Relaxed structures from a DFT study of these cases:
- a Si dangling bond (backed by two O and one Si) with added F near the interface of SiO2 on Si(111)
- a Si dangling bond (backed by two O and one Si) near the interface of SiO2 on Si(111)

They can include metastable forms and reference structures, such as a clean host or a free molecule. Learned potentials proposed many of the starting structures, and made any amorphous part.

A periodic cell (FH5O85Si182), relaxed in r2SCAN:
273
Lattice="11.5491 0 0 0 13.3358 0 -0.2515 0.7446 30.4363" pbc="T T T"
Si 7.61 0.2 0.638
Si 9.534 3.623 0.554
Si 11.435 0.28 0.68
Si 1.954 3.45 0.723
Si 0.025 6.894 0.72
Si 3.745 6.929 0.72
Si 1.849 10.273 0.706
Si 5.601 10.329 0.681
Si 9.582 10.26 0.662
Si 3.778 0.387 0.765
Si 5.668 3.597 0.805
Si 7.608 6.849 0.839
Si 7.586 9.164 1.337
Si 7.64 2.46 1.385
Si 11.455 2.506 1.424
Si 1.846 12.519 1.42
Si 1.89 5.714 1.476
Si 9.603 5.805 1.475
Si 3.746 9.149 1.508
Si 11.487 9.133 1.473
Si 5.67 12.521 1.492
Si 9.539 12.471 1.47
Si 5.649 5.814 1.569
Si 3.815 2.497 1.739
Si 7.614 9.157 3.742
Si 7.641 2.471 3.777
Si 11.469 2.493 3.805
Si 1.869 5.772 3.841
Si 9.582 5.802 3.831
Si 11.474 9.14 3.826
Si 1.845 12.497 3.798
Si 5.688 12.498 3.848
Si 9.545 12.479 3.824
Si 5.679 5.819 3.902
Si 3.77 9.15 3.854
Si 3.788 2.486 4.03
Si 1.821 1.362 4.65
Si 9.552 1.369 4.602
Si 7.636 4.696 4.592
Si 11.485 4.693 4.64
Si 1.845 8.014 4.604
Si 9.531 8.041 4.586
Si 5.708 8.057 4.622
Si 3.757 11.382 4.623
Si 7.616 11.362 4.595
Si 11.475 11.371 4.6
Si 5.739 1.365 4.667
Si 3.773 4.717 4.721
Si 1.832 1.359 7.01
Si 5.727 1.362 7.012
Si 9.552 1.369 6.966
Si 3.779 4.712 7.048
Si 7.638 4.706 6.955
Si 11.484 4.702 6.99
Si 1.853 8.027 6.96
Si 9.544 8.041 6.961
Si 5.711 8.053 6.981
Si 3.768 11.378 6.986
Si 7.629 11.362 6.96
Si 11.473 11.371 6.961
Si 1.837 10.249 7.748
Si 7.641 0.24 7.77
Si 11.454 0.245 7.785
Si 3.777 0.263 7.784
Si 1.846 3.587 7.789
Si 5.724 3.595 7.766
Si 9.55 3.593 7.751
Si 3.781 6.943 7.775
Si 7.624 6.928 7.767
Si 11.475 6.932 7.755
Si 5.7 10.272 7.769
Si 9.552 10.26 7.763
Si 1.853 3.593 10.137
Si 5.735 3.596 10.111
Si 9.555 3.6 10.101
Si -0.059 6.935 10.117
Si 3.785 6.934 10.123
Si 7.627 6.934 10.136
Si 1.834 10.244 10.104
Si 5.706 10.271 10.128
Si 9.557 10.267 10.133
Si 7.635 13.578 10.123
Si 11.453 13.581 10.145
Si 3.78 0.264 10.153
Si -0.088 2.482 10.893
Si 3.802 2.514 10.895
Si 7.649 2.464 10.893
Si 1.865 5.817 10.916
Si 5.696 5.808 10.916
Si 9.566 5.826 10.885
Si -0.085 9.142 10.946
Si 3.769 9.157 10.884
Si 7.633 9.165 10.921
Si 1.839 12.459 10.888
Si 5.71 12.484 10.939
Si 9.528 12.477 10.969
Si -0.079 2.485 13.238
Si 3.82 2.541 13.243
Si 7.668 2.461 13.242
Si 9.586 5.831 13.233
Si 3.768 9.156 13.226
Si 1.833 12.445 13.235
Si 1.882 5.818 13.28
Si 5.693 5.799 13.278
Si -0.094 9.136 13.326
Si 7.639 9.173 13.285
Si 5.711 12.487 13.308
Si 9.505 12.487 13.347
Si 1.888 1.37 13.853
Si 7.668 4.696 13.942
Si 5.72 1.403 14.03
Si -0.051 4.704 14.029
Si 5.698 8.046 13.964
Si 3.769 11.361 14.033
Si 9.575 1.387 14.133
Si 1.87 8.038 14.061
Si 9.512 8.015 14.124
Si 11.431 11.373 14.079
Si 3.773 4.729 14.191
Si 7.591 11.357 14.21
Si 1.929 1.349 16.137
Si 7.699 4.661 16.257
Si 5.694 8.047 16.283
Si 5.717 1.416 16.373
Si -0.015 4.708 16.379
Si 1.895 8.05 16.418
Si 3.742 11.352 16.381
Si 11.374 11.368 16.44
Si 9.608 1.41 16.53
Si 9.47 7.954 16.516
Si 3.777 4.736 16.64
Si 7.548 11.338 16.642
Si 3.8 13.591 17.044
Si -0.04 6.938 17.14
Si 1.768 10.289 17.111
Si 0.073 13.626 17.09
Si 1.822 3.455 17.165
Si 5.805 3.643 17.166
Si 7.452 6.791 17.169
Si 7.606 13.656 17.199
Si 9.62 3.684 17.253
Si 3.856 7.049 17.326
Si 5.55 10.161 17.299
Si 9.494 10.161 17.323
H 3.752 13.623 18.524
O 0.553 0.456 18.67
O 1.535 2.996 18.738
O 6.936 6.467 18.728
O 1.653 10.334 18.746
O 7.415 0.566 18.822
O 6.151 3.874 18.773
O 9.749 3.928 18.89
O 4.139 7.437 18.931
O 5.214 9.86 18.91
O 9.569 9.906 18.968
Si 0.061 6.923 19.456
Si 1.208 1.641 19.567
Si 6.573 5.169 19.663
F 1.191 5.875 19.935
Si 4.521 8.726 19.876
O 10.198 6.327 20.02
O 8.016 11.683 20.022
O 0.557 8.328 20.115
Si 9.526 4.842 20.222
Si 1.598 9.594 20.171
Si 8.035 13.287 20.168
O 2.552 1.11 20.287
O 9.53 0.506 20.374
Si 8.911 10.384 20.371
O 7.934 4.884 20.487
O 3.111 9.168 20.543
O 0.138 1.935 20.734
O 5.321 5.386 20.674
O 7.972 9.264 21.054
O 5.52 8.5 21.152
O 1.112 10.681 21.247
O 10.047 10.752 21.434
O 7.19 13.713 21.441
Si 10.641 0.937 21.46
O 10.199 4.221 21.531
O 4.785 1.393 21.556
Si 3.187 1.473 21.72
H 1.443 6.406 21.728
Si -0.131 11.321 22.044
O -0.16 12.934 21.959
Si 6.7 9.185 22.056
O 2.752 2.969 22.172
Si 5.219 5.521 22.286
Si 6.039 0.869 22.418
O 1.351 6.699 22.642
O 6.291 10.661 22.586
O 10.042 1.844 22.669
O 6.665 6.12 22.671
O 3.969 6.444 22.769
Si 10.48 3.406 22.888
O 2.66 13.776 22.86
O 5.163 4.105 23.063
O 0.472 3.478 23.276
O 6.652 2.011 23.364
O 5.553 13.005 23.357
O 7.082 8.439 23.463
Si 2.035 3.395 23.573
Si 2.574 6.312 23.623
O -0.022 10.874 23.575
Si 6.026 11.572 23.893
Si 7.024 6.919 24.015
Si 6.033 3.274 24.136
O 9.728 4.081 24.129
O 2.549 4.788 24.148
Si 2.272 0.695 24.422
O 2.364 2.28 24.694
O 8.417 6.367 24.652
O 0.743 13.609 24.668
O 7.253 4.071 24.8
O 4.812 11.027 24.803
O 2.285 10.864 24.94
O 7.331 11.738 24.852
H 9.852 13.079 24.864
O 5.787 6.621 25.045
O 2.354 7.179 24.975
Si 0.698 10.59 24.982
Si 8.659 4.803 25.069
O 5.059 2.83 25.347
O 0.538 9.04 25.332
O 3.297 13.225 25.373
Si 3.533 11.637 25.586
Si 11.099 13.073 25.626
Si 1.447 7.938 26.073
O 0.016 11.574 26.072
Si 7.538 11.972 26.444
O 9.096 4.679 26.622
Si 5.723 6.262 26.63
O 7.523 13.542 26.825
O 10.923 0.667 26.925
Si 5.094 3.24 26.912
O 8.939 11.291 26.891
O 5.798 4.698 27.019
O 0.338 7.115 26.951
O 7.026 7.03 27.157
O 2.461 8.584 27.17
O 3.749 11.413 27.177
O 4.347 6.781 27.265
O 6.359 11.255 27.257
O 3.628 3.302 27.564
O 5.914 2.12 27.726
O 8.481 2.424 27.791
O 10.932 3.172 27.818
O 10.629 9.367 27.802
Si 7.309 1.35 27.947
O 1.555 1.765 27.913
Si 9.415 3.725 27.89
Si -0.046 1.67 28.034
Si 3.747 8.073 28.007
O 4.894 9.206 28.023
Si 5.015 10.815 27.995
O 9.461 7.047 28.091
Si 10.905 7.775 28.066
Si 9.309 10.269 28.087
Si 7.963 7.624 28.292
O 8.064 9.237 28.257
Si 2.687 2.626 28.677
O 9.202 4.444 29.331
O 7.331 0.724 29.435
O 11.071 1.073 29.474
O 0.015 7.594 29.525
O 3.359 7.68 29.516
O 9.468 11.114 29.453
O 5.067 11.343 29.512
O 3.515 1.571 29.601
O 1.991 3.809 29.565
H 1.615 10.972 29.649
O 7.268 7.211 29.674
H 5.254 4.359 29.759

A periodic cell (FH5O85Si182), relaxed in r2SCAN:
273
Lattice="11.5491 0 0 0 13.3358 0 -0.2515 0.7446 30.4363" pbc="T T T"
Si 9.54 3.63 0.549
Si 7.611 0.204 0.636
Si 11.437 0.289 0.681
Si 1.954 3.456 0.726
Si 0.03 6.905 0.725
Si 3.752 6.937 0.732
Si 1.852 10.28 0.706
Si 5.606 10.34 0.68
Si 9.587 10.266 0.659
Si 3.779 0.394 0.766
Si 5.671 3.604 0.802
Si 7.614 6.857 0.834
Si 7.59 9.172 1.335
Si 7.644 2.467 1.379
Si 11.456 2.513 1.428
Si 1.847 12.525 1.421
Si 1.895 5.721 1.478
Si 9.608 5.812 1.473
Si 11.491 9.142 1.476
Si 3.752 9.159 1.509
Si 5.672 12.53 1.495
Si 9.541 12.477 1.466
Si 5.658 5.82 1.57
Si 3.818 2.505 1.738
Si 7.617 9.163 3.74
Si 7.645 2.476 3.773
Si 11.471 2.499 3.807
Si 1.872 5.777 3.842
Si 9.585 5.808 3.829
Si 11.477 9.146 3.829
Si 1.847 12.503 3.798
Si 5.69 12.504 3.849
Si 9.547 12.484 3.821
Si 5.684 5.824 3.902
Si 3.774 9.157 3.855
Si 3.791 2.492 4.029
Si 1.824 1.367 4.649
Si 9.553 1.374 4.601
Si 7.64 4.701 4.591
Si 11.488 4.699 4.641
Si 1.849 8.02 4.604
Si 9.534 8.046 4.585
Si 5.712 8.063 4.621
Si 3.76 11.388 4.624
Si 7.619 11.367 4.593
Si 11.477 11.377 4.6
Si 5.742 1.372 4.665
Si 3.778 4.723 4.72
Si 1.834 1.363 7.009
Si 5.729 1.367 7.011
Si 9.554 1.373 6.965
Si 3.782 4.716 7.047
Si 7.641 4.71 6.953
Si 11.487 4.706 6.99
Si 1.856 8.031 6.959
Si 9.546 8.044 6.96
Si 5.714 8.057 6.98
Si 3.77 11.382 6.986
Si 7.631 11.366 6.958
Si 11.475 11.376 6.96
Si 1.839 10.253 7.746
Si 7.643 0.244 7.769
Si 11.457 0.249 7.783
Si 3.78 0.268 7.783
Si 1.849 3.591 7.787
Si 5.727 3.599 7.764
Si 9.553 3.596 7.75
Si 3.783 6.947 7.774
Si 7.627 6.931 7.766
Si 11.477 6.936 7.754
Si 5.703 10.276 7.767
Si 9.554 10.264 7.761
Si 11.456 0.248 10.143
Si 1.855 3.595 10.135
Si 5.736 3.598 10.109
Si 9.557 3.602 10.101
Si -0.056 6.937 10.116
Si 3.787 6.936 10.122
Si 7.629 6.935 10.135
Si 1.836 10.246 10.102
Si 5.708 10.273 10.127
Si 9.559 10.268 10.13
Si 7.637 13.58 10.122
Si 3.783 0.267 10.151
Si -0.086 2.484 10.891
Si 3.804 2.516 10.894
Si 7.651 2.467 10.89
Si 1.867 5.819 10.915
Si 5.697 5.809 10.915
Si 9.568 5.828 10.885
Si -0.083 9.143 10.944
Si 3.77 9.16 10.881
Si 7.635 9.166 10.917
Si 1.842 12.462 10.886
Si 5.711 12.486 10.937
Si 9.531 12.479 10.965
Si -0.077 2.486 13.235
Si 3.821 2.543 13.242
Si 7.669 2.463 13.239
Si 9.588 5.832 13.233
Si 3.767 9.157 13.223
Si 1.836 12.445 13.232
Si 1.884 5.817 13.28
Si 5.693 5.798 13.276
Si -0.093 9.134 13.323
Si 7.642 9.171 13.281
Si 5.712 12.488 13.306
Si 9.508 12.487 13.341
Si 1.89 1.37 13.85
Si 7.669 4.697 13.94
Si 5.721 1.405 14.027
Si -0.049 4.704 14.031
Si 5.698 8.047 13.956
Si 3.771 11.361 14.033
Si 9.576 1.388 14.126
Si 1.871 8.037 14.058
Si 9.514 8.015 14.126
Si -0.115 11.372 14.073
Si 3.774 4.728 14.194
Si 7.594 11.356 14.199
Si 1.93 1.35 16.134
Si 7.7 4.662 16.254
Si 5.69 8.047 16.273
Si 5.718 1.417 16.371
Si -0.013 4.713 16.381
Si 1.889 8.043 16.414
Si 3.743 11.35 16.382
Si 11.378 11.364 16.431
Si 9.608 1.41 16.522
Si 9.472 7.953 16.52
Si 3.777 4.734 16.646
Si 7.552 11.336 16.627
Si 3.8 13.591 17.04
Si 1.77 10.281 17.107
Si 0.07 13.621 17.077
Si 1.819 3.453 17.169
Si 5.81 3.645 17.167
Si 9.621 3.683 17.249
Si 7.448 6.795 17.161
Si -0.044 6.937 17.155
Si 7.609 13.65 17.185
Si 3.853 7.05 17.324
Si 5.558 10.159 17.29
Si 9.496 10.163 17.317
H 3.755 13.627 18.52
O 1.529 2.977 18.736
O 6.921 6.479 18.718
O 1.65 10.317 18.741
O 0.541 13.776 18.661
O 7.419 0.544 18.81
O 6.168 3.876 18.773
O 9.742 3.92 18.888
O 4.145 7.445 18.923
O 5.245 9.857 18.905
O 9.569 9.928 18.965
Si 0.137 6.869 19.472
Si 1.195 1.623 19.56
Si 6.574 5.181 19.658
F 1.278 5.809 19.807
Si 4.54 8.729 19.868
O 10.275 6.287 20.062
O 0.6 8.293 20.119
O 7.981 11.664 20.054
Si 9.537 4.832 20.224
Si 1.618 9.571 20.165
Si 8.03 13.271 20.16
O 2.533 1.076 20.28
Si 8.908 10.38 20.372
O 9.543 13.781 20.353
O 7.944 4.925 20.477
O 3.142 9.194 20.538
O 0.121 1.914 20.727
O 5.314 5.382 20.666
O 5.535 8.493 21.147
O 7.992 9.243 21.057
O 1.114 10.652 21.243
Si 10.635 0.901 21.446
O 10.047 10.747 21.435
O 7.203 13.758 21.425
O 4.775 1.39 21.535
O 10.156 4.173 21.54
Si 3.177 1.461 21.702
Si -0.121 11.304 22.034
O -0.142 12.916 21.959
O 2.726 2.96 22.133
Si 6.714 9.174 22.052
Si 5.183 5.528 22.274
Si 6.035 0.881 22.396
O 1.373 6.869 22.61
O 6.312 10.651 22.586
O 9.999 1.787 22.652
O 6.632 6.116 22.669
O 3.932 6.46 22.743
Si 10.437 3.345 22.884
O 2.667 13.774 22.86
H 0.602 7.281 23.006
O 5.111 4.123 23.073
O 0.43 3.395 23.267
O 5.571 13.004 23.328
O 6.619 2.032 23.351
Si 1.999 3.39 23.523
O 7.096 8.427 23.46
Si 2.549 6.362 23.605
O -0.008 10.847 23.566
Si 6.043 11.577 23.881
Si 7.018 6.907 24.008
Si 5.997 3.286 24.131
O 9.7 4.027 24.135
O 2.439 4.823 24.056
Si 2.288 0.715 24.42
O 8.421 6.346 24.624
O 2.378 2.306 24.664
O 0.763 13.618 24.683
O 7.221 4.079 24.793
O 4.828 11.044 24.797
O 7.345 11.75 24.845
O 2.304 10.883 24.934
H 9.874 13.075 24.857
O 5.788 6.624 25.049
O 2.397 7.157 25.02
Si 0.722 10.588 24.971
Si 8.641 4.781 25.061
O 0.588 9.024 25.302
O 5.039 2.837 25.352
O 3.318 13.247 25.372
Si 3.553 11.658 25.58
Si 11.115 13.068 25.627
Si 1.487 7.944 26.097
O 0.029 11.562 26.061
Si 7.55 11.983 26.438
O 9.08 4.675 26.614
Si 5.733 6.266 26.635
O 7.53 13.553 26.819
Si 5.089 3.245 26.916
O 8.951 11.304 26.885
O 10.929 13.985 26.934
O 5.797 4.702 27.023
O 0.361 7.13 26.96
O 7.047 7.023 27.15
O 2.486 8.609 27.188
O 3.766 11.426 27.171
O 4.367 6.798 27.281
O 6.374 11.265 27.253
O 3.625 3.313 27.572
O 5.91 2.12 27.724
O 8.475 2.43 27.803
O 10.928 3.169 27.794
O 10.642 9.376 27.786
Si 7.305 1.353 27.948
O 1.555 1.771 27.908
Si 9.414 3.727 27.885
Si -0.046 1.671 28.03
Si 3.771 8.089 28.024
O 4.916 9.223 28.036
Si 5.03 10.832 27.996
O 9.479 7.054 28.086
Si 10.919 7.788 28.069
Si 9.319 10.277 28.078
O 8.077 9.241 28.239
Si 7.979 7.628 28.285
Si 2.683 2.631 28.679
O 9.217 4.453 29.326
O 7.324 0.721 29.433
O 9.477 11.113 29.449
O 11.072 1.09 29.475
O 0.024 7.616 29.529
O 3.373 7.692 29.526
O 5.077 11.366 29.511
O 3.511 1.575 29.601
O 1.982 3.812 29.567
H 1.617 10.977 29.65
O 7.281 7.221 29.668
H 5.254 4.369 29.757

A periodic cell (FH5O85Si182), relaxed in HSE06:
273
Lattice="11.5491 0 0 0 13.3358 0 -0.2515 0.7446 30.4363" pbc="T T T"
Si 9.542 3.618 0.56
Si 7.609 0.208 0.657
Si 11.443 0.281 0.699
Si 1.959 3.454 0.746
Si 0.025 6.899 0.73
Si 3.75 6.93 0.729
Si 1.848 10.279 0.733
Si 5.598 10.331 0.692
Si 9.583 10.259 0.679
Si 3.78 0.393 0.791
Si 5.675 3.599 0.835
Si 7.614 6.854 0.857
Si 7.647 2.465 1.408
Si 11.46 2.507 1.442
Si 7.585 9.169 1.356
Si 1.85 12.522 1.446
Si 1.893 5.72 1.484
Si 9.608 5.802 1.485
Si 3.747 9.149 1.522
Si 11.488 9.135 1.492
Si 5.671 12.521 1.505
Si 9.541 12.473 1.477
Si 5.654 5.819 1.584
Si 3.82 2.502 1.762
Si 7.646 2.474 3.793
Si 11.471 2.495 3.819
Si 1.871 5.776 3.848
Si 9.585 5.802 3.84
Si 11.474 9.142 3.841
Si 7.614 9.16 3.756
Si 1.847 12.5 3.817
Si 9.546 12.482 3.831
Si 5.681 5.823 3.914
Si 3.772 9.151 3.866
Si 5.689 12.498 3.858
Si 3.79 2.489 4.05
Si 9.555 1.37 4.613
Si 7.638 4.7 4.6
Si 11.488 4.696 4.648
Si 1.847 8.016 4.613
Si 9.531 8.041 4.594
Si 5.709 8.06 4.634
Si 3.759 11.383 4.633
Si 7.619 11.365 4.604
Si 11.474 11.373 4.609
Si 1.822 1.365 4.663
Si 5.742 1.366 4.676
Si 3.775 4.722 4.729
Si 1.831 1.361 7.018
Si 5.728 1.363 7.018
Si 9.553 1.371 6.973
Si 7.639 4.709 6.959
Si 11.485 4.704 6.995
Si 1.853 8.028 6.966
Si 9.543 8.041 6.965
Si 5.712 8.055 6.988
Si 3.769 11.379 6.992
Si 7.629 11.364 6.965
Si 11.472 11.373 6.967
Si 3.779 4.715 7.054
Si 1.837 10.251 7.749
Si 7.642 0.242 7.773
Si 11.454 0.246 7.789
Si 3.778 0.265 7.787
Si 1.847 3.59 7.792
Si 5.725 3.597 7.765
Si 9.551 3.595 7.753
Si 3.781 6.945 7.778
Si 7.625 6.929 7.771
Si 11.474 6.934 7.757
Si 5.701 10.274 7.772
Si 9.552 10.261 7.765
Si 1.853 3.595 10.136
Si 5.734 3.598 10.108
Si 9.553 3.602 10.1
Si -0.06 6.936 10.116
Si 3.784 6.935 10.122
Si 7.626 6.935 10.136
Si 1.832 10.245 10.103
Si 5.706 10.273 10.128
Si 9.557 10.268 10.131
Si 7.634 13.579 10.122
Si 11.452 13.582 10.145
Si 3.779 0.266 10.152
Si -0.089 2.484 10.887
Si 3.802 2.516 10.89
Si 7.649 2.466 10.887
Si 1.864 5.819 10.911
Si 5.694 5.809 10.911
Si 9.565 5.828 10.883
Si -0.086 9.143 10.943
Si 3.768 9.159 10.879
Si 7.633 9.166 10.916
Si 1.838 12.46 10.883
Si 5.709 12.486 10.934
Si 9.527 12.477 10.964
Si -0.081 2.487 13.228
Si 3.82 2.543 13.235
Si 7.665 2.463 13.234
Si 9.583 5.833 13.229
Si 3.765 9.158 13.217
Si 1.83 12.445 13.226
Si 1.88 5.819 13.271
Si 5.69 5.799 13.27
Si -0.098 9.136 13.319
Si 7.638 9.173 13.277
Si 5.708 12.49 13.299
Si 9.502 12.488 13.336
Si 1.887 1.372 13.836
Si 7.665 4.697 13.932
Si 5.696 8.046 13.95
Si 5.718 1.405 14.023
Si -0.052 4.705 14.019
Si 1.868 8.039 14.048
Si 3.767 11.362 14.021
Si 9.574 1.389 14.118
Si 9.51 8.016 14.12
Si 11.429 11.374 14.068
Si 3.77 4.73 14.18
Si 7.588 11.358 14.192
Si 1.93 1.351 16.117
Si 7.693 4.661 16.245
Si 5.692 8.048 16.266
Si 5.716 1.418 16.365
Si -0.016 4.707 16.366
Si 1.891 8.051 16.401
Si 3.737 11.353 16.364
Si 11.368 11.37 16.425
Si 9.608 1.413 16.51
Si 9.466 7.955 16.511
Si 3.773 4.74 16.622
Si 7.541 11.339 16.615
Si 3.797 13.591 17.025
Si 1.822 3.453 17.149
Si -0.041 6.935 17.128
Si 1.763 10.289 17.091
Si 0.074 13.63 17.067
Si 5.798 3.649 17.155
Si 9.617 3.686 17.234
Si 7.446 6.79 17.155
Si 7.609 13.653 17.178
Si 3.854 7.055 17.309
Si 5.546 10.162 17.278
Si 9.483 10.168 17.309
H 3.741 13.625 18.504
O 0.558 0.459 18.643
O 1.542 2.988 18.72
O 6.927 6.465 18.709
O 1.652 10.327 18.722
O 7.429 0.547 18.8
O 6.132 3.885 18.761
O 9.742 3.933 18.868
O 4.141 7.448 18.909
O 5.218 9.862 18.887
O 9.542 9.935 18.953
Si 0.069 6.919 19.446
Si 1.213 1.635 19.548
Si 6.566 5.174 19.651
F 1.203 5.883 19.929
Si 4.526 8.734 19.856
O 10.214 6.314 20.012
O 0.564 8.328 20.091
Si 1.601 9.594 20.148
O 8.004 11.691 20.062
Si 9.524 4.838 20.204
Si 8.033 13.296 20.162
O 2.555 1.107 20.272
O 9.531 0.501 20.361
Si 8.903 10.389 20.37
O 7.934 4.893 20.46
O 3.115 9.175 20.517
O 0.143 1.915 20.716
O 5.327 5.384 20.68
O 7.972 9.264 21.047
O 5.52 8.512 21.134
O 1.112 10.68 21.221
Si 10.644 0.923 21.444
O 10.054 10.73 21.425
O 7.189 13.772 21.416
O 10.177 4.202 21.513
O 4.774 1.388 21.561
Si 3.177 1.467 21.711
H 1.46 6.425 21.732
O -0.172 12.917 21.946
Si -0.127 11.306 22.028
Si 6.705 9.171 22.05
O 2.737 2.96 22.16
Si 5.221 5.507 22.292
Si 6.034 0.869 22.411
O 1.37 6.723 22.641
O 6.3 10.633 22.611
O 10.048 1.83 22.651
O 6.668 6.094 22.681
O 3.977 6.43 22.785
O 2.645 13.773 22.848
Si 10.469 3.394 22.869
O 5.163 4.092 23.065
O 0.459 3.482 23.253
O 5.571 12.98 23.323
O 6.625 1.993 23.39
O 7.101 8.411 23.442
Si 2.017 3.389 23.554
Si 2.576 6.308 23.627
O 0 10.856 23.556
Si 6.031 11.562 23.9
Si 7.037 6.901 24.015
Si 6.023 3.268 24.149
O 9.714 4.056 24.115
O 2.529 4.78 24.13
Si 2.263 0.691 24.409
O 2.342 2.276 24.674
O 8.425 6.343 24.653
O 0.743 13.593 24.668
O 7.25 4.056 24.807
O 4.809 11.037 24.808
O 7.323 11.743 24.87
H 9.849 13.106 24.893
O 2.35 7.156 24.989
Si 0.704 10.58 24.97
O 2.286 10.869 24.952
Si 8.662 4.779 25.068
O 5.807 6.63 25.055
O 0.553 9.032 25.324
O 5.045 2.85 25.364
O 3.297 13.231 25.356
Si 3.533 11.648 25.587
Si 11.106 13.066 25.636
Si 1.444 7.927 26.078
O 0.002 11.555 26.051
Si 7.528 11.971 26.463
O 9.109 4.651 26.617
Si 5.73 6.273 26.637
Si 5.096 3.255 26.927
O 8.928 11.295 26.913
O 7.509 13.536 26.852
O 5.797 4.712 27.028
O 0.328 7.121 26.959
O 10.969 13.976 26.951
O 7.028 7.033 27.177
O 2.453 8.566 27.18
O 3.75 11.439 27.179
O 4.356 6.794 27.268
O 6.351 11.251 27.27
O 3.642 3.315 27.599
O 5.925 2.137 27.729
O 8.493 2.409 27.797
O 10.94 3.152 27.817
O 10.622 9.368 27.806
O 1.574 1.777 27.935
Si 9.427 3.707 27.893
Si 7.307 1.355 27.962
Si 3.743 8.073 28.014
O 4.87 9.222 28.022
Si 5.003 10.825 28.004
Si -0.023 1.661 28.051
O 9.461 7.05 28.101
Si 10.9 7.781 28.074
Si 9.305 10.268 28.1
Si 7.967 7.628 28.307
O 8.065 9.237 28.266
Si 2.698 2.637 28.705
O 9.219 4.42 29.339
O 7.321 0.75 29.456
O 11.099 1.077 29.494
O 0.002 7.608 29.536
O 3.375 7.681 29.526
O 9.469 11.097 29.472
O 5.062 11.338 29.524
O 3.516 1.58 29.631
O 1.999 3.816 29.592
O 7.283 7.222 29.694
H 1.612 10.986 29.678
H 5.265 4.359 29.791
